Relaxed point defects in SeTeBe2 (I-42d)

Each is one defect in a periodic cell, named by the atoms that it adds and removes. Nearby atoms may have rearranged, and its site needn't be the most stable one. Unless it was free, the lattice is the bulk crystal's, which may come from another functional.

Se in place of one Be atom (Be23Se13Te12, charge +2), loosely relaxed in r2SCAN+rVV10:
48
Lattice="2.6979 -8.0937 -5.3883 2.6979 8.0937 -5.3883 8.0937 -2.6979 5.3883" pbc="T T T"
Se 5.391 -2.695 -8.094
Te 8.273 -0.062 -7.957
Se 5.22 2.984 -7.849
Be 4.007 -3.868 -6.758
Be 6.699 -1.517 -6.713
Be 3.977 1.521 -6.672
Te 5.586 -5.332 -5.528
Se 2.715 -2.693 -5.387
Se 8.092 -2.683 -5.39
Te 5.399 0.027 -5.42
Te 10.814 -0.03 -5.386
Se 8.093 2.711 -5.37
Te 5.37 5.441 -5.358
Be 3.928 -1.351 -4.063
Se 3.843 -6.739 -4.036
Be 12.229 -4.114 -4.041
Be 6.955 -4.006 -3.961
Be 9.292 -1.341 -4.019
Be 6.908 1.333 -4.045
Be 3.872 4.043 -4.047
Se 8.13 -5.388 -2.682
Te 5.404 -2.691 -2.685
Te 10.818 -2.683 -2.707
Se 2.709 -0.025 -2.736
Se 8.095 0.003 -2.705
Te 5.381 2.702 -2.708
Te 10.739 2.684 -2.731
Se 8.049 5.393 -2.719
Be 1.399 -1.281 -1.468
Be 9.398 -9.603 -1.422
Be 6.783 -1.203 -1.359
Be 4.111 1.082 -1.417
Be 6.819 -6.488 -1.276
Be 9.477 -4.181 -1.342
Be 4.096 -4.108 -1.254
Be 9.419 1.188 -1.345
Be 6.722 4.196 -1.349
Se 10.646 5.125 -0.25
Te 8.104 -2.706 -0.013
Se 5.426 -0.016 -0.016
Se 10.741 0.015 0.029
Te 8.041 2.671 -0.019
Be 9.57 -6.683 1.311
Be 6.587 -4.016 1.329
Be 4.245 -1.362 1.275
Be 9.579 -1.36 1.347
Be 6.593 1.331 1.362
Te 8.101 -0.013 2.709

Te in place of one Be atom (Be23Se12Te13, charge +2), loosely relaxed in r2SCAN+rVV10:
48
Lattice="2.6979 -8.0937 -5.3883 2.6979 8.0937 -5.3883 8.0937 -2.6979 5.3883" pbc="T T T"
Se 5.396 -2.676 -8.104
Te 8.323 -0.086 -7.907
Se 5.181 3.075 -7.759
Be 4.018 -3.859 -6.777
Be 6.715 -1.524 -6.699
Be 3.973 1.541 -6.646
Te 5.613 -5.303 -5.543
Se 2.728 -2.702 -5.389
Se 8.105 -2.687 -5.375
Te 5.409 0.031 -5.419
Te 5.357 5.476 -5.339
Be 12.208 -4.133 -4.065
Be 3.933 -1.349 -4.069
Te 3.754 -6.751 -4.021
Be 6.972 -4.003 -3.951
Be 9.31 -1.339 -4.021
Be 6.921 1.336 -4.047
Be 3.872 4.049 -4.045
Te 10.72 2.68 -2.758
Se 8.138 -5.392 -2.673
Te 5.407 -2.69 -2.692
Te 10.833 -2.673 -2.7
Se 2.714 -0.024 -2.743
Se 8.097 -0.008 -2.71
Te 5.382 2.695 -2.72
Se 8.037 5.377 -2.741
Be 9.38 -9.628 -1.455
Be 1.398 -1.307 -1.51
Be 6.78 -1.203 -1.36
Be 4.117 1.083 -1.424
Be 9.418 1.181 -1.354
Be 6.719 4.188 -1.351
Be 6.847 -6.489 -1.25
Be 9.489 -4.183 -1.338
Be 4.105 -4.063 -1.214
Se 10.583 5.04 -0.347
Te 8.162 -8.137 0.01
Se 5.401 -5.38 0.014
Te 8.111 -2.7 -0.018
Se 5.42 -0.02 -0.014
Se 10.728 0.019 0.044
Te 8.029 2.649 -0.026
Be 9.567 -6.665 1.324
Be 6.586 -4.012 1.318
Be 4.243 -1.358 1.285
Be 9.574 -1.357 1.355
Be 6.585 1.324 1.358
Te 8.09 -0.015 2.712

Te in place of one Be atom (Be23Se12Te13, charge +1, atomic moments summing to 0.6 μB), relaxed in r2SCAN+rVV10:
48
Lattice="2.6979 -8.0937 -5.3883 2.6979 8.0937 -5.3883 8.0937 -2.6979 5.3883" pbc="T T T"
Se 5.4 -2.669 -8.099
Te 8.38 -0.132 -7.88
Se 5.18 3.101 -7.754
Be 4.057 -3.881 -6.75
Be 6.757 -1.541 -6.688
Be 3.97 1.564 -6.645
Te 5.554 -5.313 -5.498
Se 2.734 -2.682 -5.403
Se 8.124 -2.704 -5.362
Te 5.422 0.038 -5.423
Be 12.216 -4.134 -4.087
Be 3.935 -1.331 -4.073
Be 6.921 1.362 -4.057
Be 6.943 -4.035 -4.001
Be 9.314 -1.342 -4.028
Be 3.878 4.065 -4.038
Te 3.495 -7.011 -3.779
Se 8.137 -5.388 -2.68
Te 5.416 -2.676 -2.706
Te 10.827 -2.674 -2.706
Se 2.725 -0.002 -2.745
Se 8.106 0.007 -2.724
Te 5.396 2.704 -2.737
Be 9.39 -9.616 -1.467
Be 1.405 -1.288 -1.525
Be 6.78 -1.189 -1.374
Be 4.087 1.163 -1.396
Be 9.421 1.197 -1.359
Be 6.724 4.186 -1.36
Be 6.866 -6.51 -1.259
Be 9.482 -4.177 -1.349
Be 4.112 -4.046 -1.226
Se 10.566 5.039 -0.396
Te 8.185 -8.138 0.026
Se 5.418 -5.375 -0.008
Te 8.11 -2.688 -0.02
Te 2.662 -2.603 0.045
Se 5.418 -0.007 -0.034
Se 10.725 0.033 0.048
Te 8.018 2.643 -0.023
Be 9.599 -6.67 1.309
Be 6.597 -4.017 1.312
Be 4.259 -1.351 1.274
Be 9.576 -1.347 1.357
Be 6.577 1.319 1.352
Te 8.044 -5.417 2.611
Se 5.355 -2.717 2.632
Te 8.096 -0.005 2.7

Be in place of one Se atom (Be25Se11Te12, charge +4), loosely relaxed in r2SCAN+rVV10:
48
Lattice="2.6979 -8.0937 -5.3883 2.6979 8.0937 -5.3883 8.0937 -2.6979 5.3883" pbc="T T T"
Se 5.464 -2.734 -7.967
Te 8.118 -0.007 -8.008
Se 5.392 2.779 -7.987
Be 4.068 -3.876 -6.628
Be 6.765 -1.482 -6.638
Be 4.103 1.518 -6.639
Te 5.411 -5.41 -5.364
Se 2.733 -2.648 -5.361
Te 5.457 0.031 -5.353
Se 8.094 -2.66 -5.292
Te 10.809 0.007 -5.338
Se 2.741 2.718 -5.338
Te 5.359 5.424 -5.342
Be 6.894 -4.022 -3.988
Be 3.977 -1.319 -4.035
Be 9.303 -1.341 -3.981
Be 6.935 1.369 -4.001
Be 3.903 4.038 -3.977
Be 4.21 -6.399 -3.639
Be 12.089 -4.301 -3.582
Se 8.107 -5.366 -2.664
Te 5.421 -2.657 -2.659
Se 8.127 0.027 -2.659
Se 2.772 0.075 -2.727
Se 8.038 5.413 -2.697
Te 10.84 -2.626 -2.63
Te 5.445 2.723 -2.646
Be 9.014 3.773 -1.762
Be 9.163 -9.22 -1.658
Be 1.734 -1.409 -1.66
Be 6.777 -6.532 -1.303
Be 9.465 -4.191 -1.321
Be 4.097 -4.12 -1.299
Be 6.78 -1.179 -1.342
Be 9.496 1.103 -1.299
Be 4.083 1.23 -1.32
Be 6.61 4.251 -1.246
Se 5.397 -5.374 0.012
Te 8.141 -2.662 -0.009
Se 5.43 0.038 -0.009
Te 8.136 2.693 0.092
Be 9.792 -6.848 1.21
Be 6.622 -3.997 1.183
Be 4.064 -1.153 1.179
Be 9.619 -1.342 1.33
Be 6.475 1.281 1.469
Te 8.122 -5.38 2.67
Te 8.172 0.034 2.712

Be in place of one Se atom (Be25Se11Te12, charge -2), loosely relaxed in r2SCAN+rVV10:
48
Lattice="2.6979 -8.0937 -5.3883 2.6979 8.0937 -5.3883 8.0937 -2.6979 5.3883" pbc="T T T"
Te 7.98 -0.042 -8.16
Se 5.33 2.73 -8.067
Se 5.383 -2.734 -7.975
Be 4.053 -3.942 -6.654
Be 6.771 -1.536 -6.706
Be 4.041 1.603 -6.711
Te 5.426 0.031 -5.403
Te 5.339 -5.466 -5.342
Se 2.677 -2.672 -5.347
Se 8.115 -2.681 -5.341
Se 2.682 2.759 -5.332
Be 3.612 -8.202 -4.619
Be 6.857 -4.072 -4.084
Be 3.924 -1.31 -4.048
Be 9.328 -1.315 -4.009
Be 6.906 1.378 -4.029
Be 3.91 4.11 -3.996
Be 12.511 -3.877 -3.946
Se 8.077 -5.382 -2.696
Te 5.403 -2.685 -2.691
Se 2.76 0.047 -2.729
Se 8.114 0.05 -2.663
Te 5.435 2.745 -2.675
Te 10.809 -2.664 -2.64
Be 6.696 -6.594 -1.388
Be 4.003 -4.236 -1.385
Be 9.428 -9.671 -1.346
Be 9.443 -4.175 -1.335
Be 6.739 -1.16 -1.339
Be 4.047 1.279 -1.338
Be 9.449 1.282 -1.294
Be 6.78 4.266 -1.341
Be 1.503 -0.99 -1.188
Be 10.364 4.88 -0.518
Te 8.075 -8.063 -0.018
Se 5.395 -5.385 -0.008
Te 2.738 -2.73 -0.042
Te 8.087 -2.672 0.007
Se 5.395 0.048 -0.005
Te 8.162 2.822 0.059
Be 4.141 -1.336 1.307
Be 9.561 -6.71 1.431
Be 6.549 -3.991 1.364
Be 9.582 -1.304 1.388
Be 6.627 1.39 1.361
Se 5.32 -2.625 2.62
Te 8.068 0.019 2.724
Te 8.074 -5.229 2.802

Be in place of one Se atom (Be25Se11Te12, charge -4), loosely relaxed in r2SCAN+rVV10:
48
Lattice="2.6979 -8.0937 -5.3883 2.6979 8.0937 -5.3883 8.0937 -2.6979 5.3883" pbc="T T T"
Te 8.089 -0.02 -8.063
Se 5.41 -2.69 -8.03
Se 5.372 2.676 -8.049
Be 4.088 -3.954 -6.721
Be 6.804 -1.55 -6.724
Be 4.012 1.55 -6.711
Se 2.707 -2.719 -5.391
Se 8.153 -2.689 -5.352
Te 5.424 0.001 -5.407
Se 8.085 2.69 -5.389
Te 5.351 -5.49 -5.319
Be 12.689 -3.571 -4.173
Be 3.564 -7.166 -4.1
Be 6.915 -4.096 -4.103
Be 3.915 -1.34 -4.066
Be 9.344 -1.314 -4.018
Be 6.876 1.365 -4.022
Be 3.888 4.098 -4.014
Se 2.72 -0.03 -2.755
Se 8.095 -5.41 -2.699
Te 5.399 -2.727 -2.71
Te 10.803 -2.678 -2.664
Se 8.08 0.019 -2.677
Te 5.384 2.707 -2.666
Be 9.455 -4.201 -1.362
Be 9.454 -9.72 -1.276
Be 6.744 -6.626 -1.33
Be 3.999 -4.226 -1.324
Be 6.714 -1.202 -1.346
Be 1.283 -1.103 -1.26
Be 3.989 1.188 -1.34
Be 9.426 1.279 -1.315
Be 6.805 4.213 -1.344
Te 2.671 -2.715 -0.052
Te 8.097 -8.095 -0.035
Te 8.078 -2.707 -0.006
Se 5.351 -0.022 -0.014
Se 10.758 0.029 0.039
Te 8.13 2.783 0.038
Be 4.128 -1.389 1.322
Be 6.624 1.382 1.262
Be 9.56 -6.782 1.351
Be 6.577 -4.049 1.375
Be 9.566 -1.34 1.395
Se 5.358 -2.681 2.626
Te 8.111 -5.389 2.679
Te 8.046 0.011 2.685
Be 8.135 -2.632 5.123

Be in place of one Se atom (Be25Se11Te12, charge +1, atomic moments summing to 0.6 μB), loosely relaxed in r2SCAN+rVV10:
48
Lattice="2.6979 -8.0937 -5.3883 2.6979 8.0937 -5.3883 8.0937 -2.6979 5.3883" pbc="T T T"
Te 8.084 -0.053 -8.053
Se 5.411 -2.779 -7.979
Se 5.351 2.736 -8.043
Be 4.01 -3.932 -6.685
Be 6.739 -1.534 -6.673
Be 4.04 1.501 -6.696
Te 5.363 -5.453 -5.392
Se 8.093 -2.72 -5.354
Te 5.394 -0.004 -5.384
Se 2.703 2.716 -5.39
Se 8.074 2.692 -5.405
Be 3.895 -1.356 -4.052
Be 6.876 -4.064 -4.024
Be 9.312 -1.366 -4.036
Be 6.898 1.345 -4.039
Be 3.892 4.056 -4.032
Be 4.059 -6.562 -3.776
Be 12.254 -4.18 -3.782
Se 8.084 -5.413 -2.697
Te 5.383 -2.696 -2.688
Se 2.697 0.036 -2.749
Se 8.114 0.007 -2.71
Te 5.408 2.712 -2.697
Te 10.788 -2.698 -2.645
Be 1.329 -1.161 -1.543
Be 6.748 -1.178 -1.374
Be 4.052 1.194 -1.371
Be 9.456 1.193 -1.354
Be 6.737 4.231 -1.355
Be 6.757 -6.613 -1.345
Be 4.028 -4.158 -1.331
Be 9.423 -4.22 -1.335
Be 10.331 4.992 -0.093
Te 8.165 -8.188 -0.034
Se 10.775 -5.402 0.009
Te 8.081 -2.689 -0.041
Te 2.593 -2.601 -0.027
Se 5.405 0.028 -0.027
Te 8.152 2.757 -0.023
Be 9.586 -6.764 1.31
Be 6.567 -4.037 1.288
Be 4.177 -1.315 1.284
Be 9.586 -1.331 1.296
Be 6.592 1.372 1.336
Te 8.048 -5.398 2.64
Se 5.353 -2.7 2.614
Te 8.108 0.021 2.652
Be 6.792 -1.545 3.846

Be in place of one Se atom (Be25Se11Te12, charge +3, atomic moments summing to 0.4 μB), relaxed in r2SCAN+rVV10:
48
Lattice="2.6979 -8.0937 -5.3883 2.6979 8.0937 -5.3883 8.0937 -2.6979 5.3883" pbc="T T T"
Se 5.441 -2.733 -7.998
Te 8.107 -0.006 -8.02
Se 5.381 2.776 -7.993
Be 4.041 -3.89 -6.666
Be 6.753 -1.494 -6.656
Be 4.083 1.506 -6.658
Te 5.402 -5.401 -5.381
Se 2.719 -2.66 -5.372
Te 5.43 0.016 -5.359
Te 10.831 -0.02 -5.356
Se 2.727 2.705 -5.354
Se 8.087 2.706 -5.383
Te 5.344 5.457 -5.354
Se 8.104 -2.684 -5.333
Be 6.901 -4.026 -4.007
Be 3.947 -1.336 -4.031
Be 9.3 -1.344 -4.007
Be 6.918 1.36 -4.014
Be 3.9 4.041 -4.002
Be 4.191 -6.404 -3.662
Be 12.1 -4.28 -3.684
Se 8.105 -5.373 -2.669
Te 5.415 -2.672 -2.663
Te 10.825 -2.647 -2.652
Se 2.734 0.048 -2.722
Se 8.116 0.014 -2.678
Te 5.416 2.704 -2.669
Te 10.759 2.688 -2.727
Se 8.034 5.389 -2.723
Be 1.563 -1.342 -1.599
Be 9.34 -9.465 -1.493
Be 9.49 4.306 -1.379
Be 6.782 -6.559 -1.307
Be 9.453 -4.189 -1.322
Be 4.075 -4.124 -1.297
Be 6.775 -1.186 -1.348
Be 9.478 1.11 -1.32
Be 4.063 1.211 -1.331
Be 6.657 4.226 -1.309
Te 8.105 -2.683 -0.001
Se 5.434 0.042 -0.011
Te 8.16 2.721 0.001
Be 9.741 -6.807 1.248
Be 6.578 -4.022 1.247
Be 4.116 -1.18 1.229
Be 9.601 -1.343 1.329
Be 6.502 1.292 1.465
Te 8.136 0.012 2.705

Be in place of one Se atom (Be25Se11Te12, charge -1, atomic moments summing to 0.6 μB), loosely relaxed in r2SCAN+rVV10:
48
Lattice="2.6979 -8.0937 -5.3883 2.6979 8.0937 -5.3883 8.0937 -2.6979 5.3883" pbc="T T T"
Te 7.999 -0.057 -8.138
Se 5.342 2.723 -8.062
Se 5.403 -2.739 -7.96
Be 6.776 -1.537 -6.674
Be 4.054 1.601 -6.704
Be 4.064 -3.935 -6.641
Se 2.685 -2.682 -5.355
Te 5.423 0.031 -5.391
Te 5.321 -5.489 -5.34
Se 8.109 -2.703 -5.327
Se 2.696 2.766 -5.343
Be 3.617 -8.15 -4.566
Be 6.839 -4.088 -4.068
Be 3.921 -1.319 -4.051
Be 9.321 -1.338 -4.002
Be 6.911 1.378 -4.032
Be 3.912 4.11 -3.995
Be 12.504 -3.885 -3.839
Se 8.081 -5.387 -2.694
Te 5.393 -2.683 -2.689
Se 8.121 0.05 -2.672
Se 2.754 0.061 -2.74
Te 5.438 2.744 -2.676
Te 10.8 -2.665 -2.613
Be 9.407 -9.583 -1.446
Be 6.695 -6.585 -1.396
Be 3.983 -4.206 -1.389
Be 6.745 -1.16 -1.351
Be 9.439 -4.186 -1.324
Be 1.409 -0.946 -1.301
Be 4.047 1.283 -1.339
Be 9.459 1.267 -1.309
Be 6.762 4.259 -1.332
Be 10.286 4.822 -0.423
Te 8.083 -8.09 -0.009
Se 5.385 -5.376 -0.018
Te 2.688 -2.655 -0.033
Te 8.088 -2.665 -0.002
Se 5.411 0.057 -0.008
Te 8.189 2.837 0.048
Be 6.578 -4.02 1.335
Be 4.171 -1.316 1.315
Be 9.596 -6.732 1.41
Be 9.6 -1.304 1.35
Be 6.621 1.397 1.362
Se 5.351 -2.663 2.626
Te 8.102 0.027 2.707
Te 8.091 -5.28 2.755

Be in place of one Se atom (Be25Se11Te12, charge -3, atomic moments summing to 0.4 μB), loosely relaxed in r2SCAN+rVV10:
48
Lattice="2.6979 -8.0937 -5.3883 2.6979 8.0937 -5.3883 8.0937 -2.6979 5.3883" pbc="T T T"
Te 8.036 -0.053 -8.133
Se 5.347 2.727 -8.059
Se 5.401 -2.719 -7.983
Be 4.065 -3.941 -6.669
Be 6.788 -1.532 -6.702
Be 4.041 1.611 -6.717
Se 2.686 -2.685 -5.362
Te 5.42 0.026 -5.397
Te 5.349 -5.461 -5.335
Se 8.128 -2.682 -5.337
Se 2.676 2.754 -5.333
Be 3.644 -8.052 -4.564
Be 6.876 -4.074 -4.091
Be 12.569 -3.82 -3.964
Be 3.907 -1.312 -4.045
Be 9.341 -1.312 -4.013
Be 6.903 1.377 -4.028
Be 3.908 4.104 -4
Se 8.08 -5.391 -2.696
Te 5.4 -2.691 -2.699
Se 2.73 0.035 -2.722
Se 8.105 0.043 -2.667
Te 5.429 2.731 -2.665
Te 10.803 -2.657 -2.629
Be 9.402 -9.664 -1.372
Be 6.702 -6.603 -1.375
Be 3.984 -4.221 -1.367
Be 9.443 -4.179 -1.34
Be 6.73 -1.166 -1.341
Be 4.027 1.259 -1.338
Be 9.451 1.298 -1.305
Be 6.803 4.247 -1.33
Be 1.384 -0.991 -1.166
Be 10.379 5.055 -0.402
Te 8.072 -8.077 -0.047
Se 5.39 -5.385 -0.013
Te 2.696 -2.721 -0.049
Te 8.083 -2.681 0.001
Se 5.372 0.023 -0.005
Te 8.156 2.807 0.067
Be 4.139 -1.379 1.303
Be 6.625 1.382 1.322
Be 9.549 -6.744 1.402
Be 6.576 -4.031 1.373
Be 9.576 -1.309 1.389
Se 5.327 -2.663 2.601
Te 8.113 -5.307 2.742
Te 8.061 0.018 2.715

Be in place of one Te atom (Be25Se12Te11, charge +4), loosely relaxed in r2SCAN+rVV10:
48
Lattice="2.6979 -8.0937 -5.3883 2.6979 8.0937 -5.3883 8.0937 -2.6979 5.3883" pbc="T T T"
Se 5.473 -2.649 -8.029
Be 7.064 -1.679 -6.901
Be 3.917 1.823 -6.88
Be 4.164 -3.828 -6.628
Se 2.752 -8.011 -5.358
Te 5.449 -5.37 -5.353
Se 2.726 -2.644 -5.351
Se 8.151 -2.64 -5.312
Se 2.786 2.742 -5.308
Be 6.917 -3.982 -4.053
Be 3.924 -6.689 -4
Be 12.447 -3.944 -3.997
Be 9.353 -1.285 -3.997
Be 4.012 4.108 -4.023
Be 7.262 1.674 -3.76
Be 3.68 -1.513 -3.746
Be 10.472 -5.527 -2.853
Se 8.16 -5.35 -2.652
Te 5.465 -2.61 -2.691
Se 2.72 0.082 -2.669
Te 5.452 2.712 -2.666
Te 5.413 -7.988 -2.597
Se 2.77 -5.329 -2.634
Te 10.893 -2.676 -2.604
Se 8.163 0.041 -2.642
Be 9.443 -9.549 -1.259
Be 4.09 -4.102 -1.282
Be 1.386 -1.131 -1.284
Be 6.771 -1.118 -1.316
Be 4.089 1.232 -1.318
Be 9.547 1.212 -1.295
Be 6.778 4.28 -1.31
Be 6.809 -6.58 -1.221
Be 9.444 -4.068 -1.192
Se 5.464 -5.311 0.017
Te 2.751 -2.616 0.038
Se 5.371 -0.008 0.009
Te 8.153 -8.051 0.079
Te 8.096 -2.6 0.056
Te 8.16 2.753 0.056
Be 9.654 -1.303 1.341
Be 6.515 1.284 1.268
Be 9.608 -6.703 1.434
Be 6.634 -3.969 1.42
Be 4.209 -1.31 1.435
Te 8.127 0.082 2.733
Te 8.131 -5.319 2.761
Se 5.435 -2.634 2.761

Be in place of one Te atom (Be25Se12Te11, charge -2), loosely relaxed in r2SCAN+rVV10:
48
Lattice="2.6979 -8.0937 -5.3883 2.6979 8.0937 -5.3883 8.0937 -2.6979 5.3883" pbc="T T T"
Te 8.07 -0.026 -8.062
Se 5.465 -2.686 -8.032
Be 4.057 -3.856 -6.745
Be 6.767 -1.492 -6.513
Be 4.119 0.93 -5.559
Te 5.425 -5.385 -5.437
Se 8.245 -2.757 -5.362
Se 13.468 -2.682 -5.358
Te 10.761 -0.002 -5.387
Be 5.577 -0.37 -5.265
Se 2.716 2.645 -5.252
Be 6.371 1.547 -4.748
Be 3.792 -1.095 -4.372
Be 6.907 -3.994 -4.087
Be 3.917 -6.686 -4.025
Be 3.9 4.054 -3.978
Be 12.324 -4.047 -3.947
Be 9.38 -1.385 -3.919
Te 5.391 -2.486 -2.904
Se 2.742 -5.349 -2.75
Se 8.064 -5.373 -2.724
Se 2.62 0.005 -2.689
Se 8.109 -0.009 -2.722
Te 5.449 2.67 -2.736
Te 10.783 2.675 -2.701
Te 10.96 -2.664 -2.51
Be 4.065 -4.067 -1.562
Be 6.713 -6.592 -1.384
Be 9.463 -4.197 -1.405
Be 6.772 -1.163 -1.412
Be 9.481 1.085 -1.369
Be 4.043 1.197 -1.407
Be 9.413 -9.598 -1.322
Be 1.298 -1.181 -1.332
Be 6.813 4.139 -1.344
Se 5.361 -5.293 -0.148
Te 2.683 -2.701 -0.052
Se 10.739 -5.41 -0.039
Te 8.07 -2.714 -0.039
Se 5.393 0.009 -0.022
Te 8.174 2.651 0.013
Be 9.631 -6.768 1.328
Be 6.572 -4.063 1.318
Be 4.161 -1.332 1.327
Be 6.579 1.369 1.332
Be 9.514 -1.339 1.401
Se 5.392 -2.702 2.671
Te 8.038 0.018 2.727

Be in place of one Te atom (Be25Se12Te11, charge -4), loosely relaxed in r2SCAN+rVV10:
48
Lattice="2.6979 -8.0937 -5.3883 2.6979 8.0937 -5.3883 8.0937 -2.6979 5.3883" pbc="T T T"
Se 5.397 -2.772 -8.108
Te 7.952 -0.047 -7.938
Be 4.021 -3.946 -6.791
Be 6.426 -1.52 -6.447
Be 3.917 0.867 -6.024
Be 5.767 0.271 -5.664
Te 5.39 -5.392 -5.374
Se 8.098 -2.74 -5.367
Te 5.39 5.397 -5.373
Se 13.426 -2.684 -5.295
Se 2.703 2.65 -5.321
Be 4.5 -1.105 -5.185
Be 6.821 1.261 -4.239
Be 3.872 -6.68 -3.951
Be 12.252 -4.055 -3.958
Be 6.867 -4.012 -4.003
Be 9.267 -1.357 -3.998
Be 3.917 3.988 -4.03
Te 5.379 -2.556 -2.81
Se 8.031 -5.434 -2.703
Se 2.707 -5.282 -2.742
Se 8.107 0.034 -2.674
Te 5.424 2.616 -2.714
Se 8.065 5.378 -2.653
Te 10.784 -2.671 -2.645
Se 2.638 0.011 -2.569
Be 4.093 -4.118 -1.453
Be 9.425 -4.22 -1.425
Be 6.745 -1.193 -1.387
Be 9.388 -9.605 -1.275
Be 6.676 -6.594 -1.313
Be 1.327 -1.117 -1.265
Be 9.499 1.138 -1.319
Be 3.995 1.187 -1.331
Be 6.694 4.137 -1.323
Se 10.841 -5.347 -0.159
Te 8.086 -8.048 0.032
Se 5.419 -5.314 0.001
Te 8.113 -2.708 -0.016
Se 5.368 -0.017 0.037
Te 8.097 2.659 0.01
Be 9.731 -6.631 1.303
Be 6.62 -4.027 1.352
Be 9.652 -1.423 1.383
Be 4.127 -1.328 1.438
Be 6.567 1.322 1.368
Te 8.123 -5.371 2.715
Te 8.043 -0.073 2.698

Be in place of one Te atom (Be25Se12Te11, charge +1, atomic moments summing to 0.6 μB), loosely relaxed in r2SCAN+rVV10:
48
Lattice="2.6979 -8.0937 -5.3883 2.6979 8.0937 -5.3883 8.0937 -2.6979 5.3883" pbc="T T T"
Se 5.412 -2.697 -8.078
Te 8.085 0.012 -8.068
Se 5.394 2.671 -8.06
Be 6.778 -1.49 -6.752
Be 3.928 1.602 -6.815
Be 4.044 -3.891 -6.741
Be 5.199 -0.554 -5.51
Te 5.383 -5.392 -5.399
Se 8.091 -2.696 -5.39
Se 13.473 -2.692 -5.388
Se 2.702 2.68 -5.367
Be 6.875 -4.035 -4.055
Be 9.315 -1.357 -4.07
Be 3.91 4.058 -4.062
Be 3.896 -6.757 -4.049
Be 12.315 -4.061 -4.05
Be 3.756 -1.296 -4.023
Be 7.116 1.553 -3.888
Te 5.376 -2.621 -2.762
Se 8.073 -5.382 -2.708
Te 10.825 -2.73 -2.659
Se 2.641 0.029 -2.685
Se 8.094 -0.022 -2.727
Te 5.377 2.653 -2.735
Te 10.785 2.702 -2.691
Se 8.077 5.392 -2.707
Be 9.438 -9.603 -1.361
Be 6.757 -6.594 -1.361
Be 4.022 -4.153 -1.381
Be 6.707 -1.173 -1.352
Be 9.444 1.199 -1.358
Be 6.746 4.193 -1.366
Be 9.41 -4.212 -1.344
Be 1.323 -1.183 -1.334
Be 4.023 1.182 -1.34
Te 8.099 -8.099 -0.017
Se 5.392 -5.373 -0.05
Se 10.771 -5.396 -0.006
Te 2.695 -2.685 -0.016
Te 8.071 -2.688 -0.032
Se 5.374 0.007 -0.001
Te 8.093 2.695 -0.01
Be 6.596 -4.025 1.345
Be 4.185 -1.342 1.35
Be 6.576 1.36 1.341
Be 9.572 -6.754 1.356
Be 9.544 -1.342 1.352
Te 8.073 0.021 2.695

Be in place of one Te atom (Be25Se12Te11, charge +3, atomic moments summing to 0.5 μB), loosely relaxed in r2SCAN+rVV10:
48
Lattice="2.6979 -8.0937 -5.3883 2.6979 8.0937 -5.3883 8.0937 -2.6979 5.3883" pbc="T T T"
Se 5.499 -2.643 -8.025
Be 7.081 -1.691 -6.913
Be 3.885 1.876 -6.907
Be 4.084 -3.778 -6.692
Te 5.421 -5.344 -5.372
Se 2.74 -8.024 -5.336
Se 2.736 -2.639 -5.288
Se 8.163 -2.633 -5.305
Se 2.77 2.755 -5.296
Be 6.921 -3.997 -4.065
Be 3.926 -6.68 -4.007
Be 9.387 -1.269 -3.988
Be 3.999 4.118 -4.009
Be 12.402 -3.955 -3.947
Be 7.258 1.667 -3.758
Be 3.663 -1.541 -3.695
Be 10.486 -5.566 -2.867
Se 8.155 -5.349 -2.678
Te 5.49 -2.619 -2.688
Se 2.714 0.085 -2.653
Te 5.449 2.709 -2.676
Te 5.417 -7.981 -2.601
Se 2.784 -5.314 -2.631
Te 10.903 -2.614 -2.582
Se 8.16 0.04 -2.641
Be 9.444 -9.565 -1.26
Be 4.107 -4.095 -1.289
Be 1.376 -1.124 -1.275
Be 6.783 -1.137 -1.304
Be 4.072 1.247 -1.308
Be 9.53 1.219 -1.283
Be 6.775 4.271 -1.306
Be 6.825 -6.565 -1.244
Be 9.533 -4.107 -1.24
Se 5.466 -5.316 0.02
Te 2.746 -2.625 0.038
Te 8.124 -2.637 0.032
Se 5.366 -0.011 -0.004
Te 8.166 -8.033 0.062
Te 8.153 2.757 0.051
Be 9.641 -1.32 1.339
Be 6.515 1.262 1.268
Be 9.623 -6.681 1.447
Be 6.644 -3.965 1.416
Be 4.205 -1.308 1.428
Te 8.117 0.024 2.728
Te 8.12 -5.323 2.776
Se 5.424 -2.642 2.755

Be in place of one Te atom (Be25Se12Te11, charge -1, atomic moments summing to 0.5 μB), loosely relaxed in r2SCAN+rVV10:
48
Lattice="2.6979 -8.0937 -5.3883 2.6979 8.0937 -5.3883 8.0937 -2.6979 5.3883" pbc="T T T"
Te 8.076 0.018 -8.067
Se 5.471 -2.67 -8.036
Be 4.047 -3.843 -6.761
Be 6.779 -1.386 -6.549
Be 3.876 0.698 -5.837
Te 5.41 -5.358 -5.444
Se 8.215 -2.71 -5.386
Se 13.474 -2.671 -5.363
Se 2.762 2.619 -5.298
Be 5.54 -0.406 -4.995
Be 3.638 -1.06 -4.33
Be 6.865 1.209 -4.284
Be 6.894 -3.97 -4.115
Be 3.915 -6.672 -4.038
Be 12.338 -4.056 -3.982
Be 9.38 -1.359 -3.977
Be 3.955 4.031 -3.993
Te 5.394 -2.394 -2.978
Se 8.04 -5.359 -2.753
Te 5.48 2.628 -2.751
Se 2.728 -5.38 -2.725
Se 2.586 0.04 -2.674
Se 8.159 0.031 -2.721
Te 10.891 -2.712 -2.568
Be 4.029 -4.118 -1.52
Be 6.733 -6.568 -1.379
Be 9.399 -4.214 -1.408
Be 6.753 -1.116 -1.421
Be 4.039 1.222 -1.402
Be 6.803 4.157 -1.378
Be 9.424 -9.595 -1.339
Be 1.293 -1.178 -1.329
Be 9.531 1.132 -1.343
Se 5.369 -5.341 -0.109
Te 2.702 -2.688 -0.055
Te 8.051 -2.678 -0.064
Te 8.089 -8.083 -0.009
Se 10.71 -5.405 -0.049
Se 5.373 0.021 -0.027
Te 8.164 2.671 0.001
Be 6.579 -4.058 1.298
Be 4.168 -1.334 1.338
Be 6.57 1.383 1.314
Be 9.627 -6.772 1.354
Be 9.504 -1.304 1.377
Te 8.093 -5.401 2.682
Se 5.404 -2.698 2.657
Te 8.031 0.042 2.707
